Tetragonal BaCd2PAs from first principles

BaCd2PAs was modelled from BaCa2PAs (P4mm; itself a randomly generated crystal) by replacing Ca by Cd.

Method
PBE: plane-wave DFT (GPAW), gave the structure
HSE06: hybrid DFT (VASP), at the PBE geometry
PET-OMat-S+D3(BJ): machine-learned potential, relaxed for itself

Computing times, on virtual CPUs of a shared server
Method | k-points | One run
PBE (GPAW) | 5×5×4 | 35 s on 2 CPUs
r2SCAN (GPAW) | 5×5×4 | 2 min on 2 CPUs
HSE06 (VASP) | 3×3×2 | not given
PET-OMat-S+D3(BJ) | n/a | under 1 s on 1 CPU
One run is the wall time to compute the 5-atom cell from scratch, at fixed geometry with those k-points, plus any analysis of its bands, orbitals and charges, which differs between methods.

A machine-learned potential finds that this structure, once disturbed, distorts and gains at least 49 meV per atom. The formation energy's elemental references include orthorhombic P.

Structure
The crystal is tetragonal (P4mm). Its primitive cell in JSON:
{"lattice_angstrom": [[4.5262, 0.0, 0.0], [0.0, 4.5262, 0.0], [0.0, 0.0, 7.445]], "species": ["P", "Cd", "Cd", "As", "Ba"], "fractional": [[0.5, 0.5, 0.3891], [0.0, 0.5, 0.5644], [0.5, 0.0, 0.5644], [0.0, 0.0, 0.8167], [0.5, 0.5, 0.9656]]}

Stability
At 0 K, PBE finds almost no stiffness against one strain.

Properties
Property | Method and value
Band gap (eV) | PBE gives 0.34, HSE06 gives 1.00
Formation energy (eV/atom) | PBE gives −0.518, PET-OMat-S+D3(BJ) gives −0.448
Volume per atom (Å³) | PBE gives 30.51, PET-OMat-S+D3(BJ) gives 29.47
Harmonic-mean electron mass (m_e) | PBE gives 0.210
Harmonic-mean hole mass (m_e) | PBE gives 0.33
Highest TO phonon at Γ (cm⁻¹) | PBE gives 267, PET-OMat-S+D3(BJ) gives 279

In PBE the gap is indirect; the valence edge is mainly As p and P p; the conduction edge is mainly Cd s and Ba d.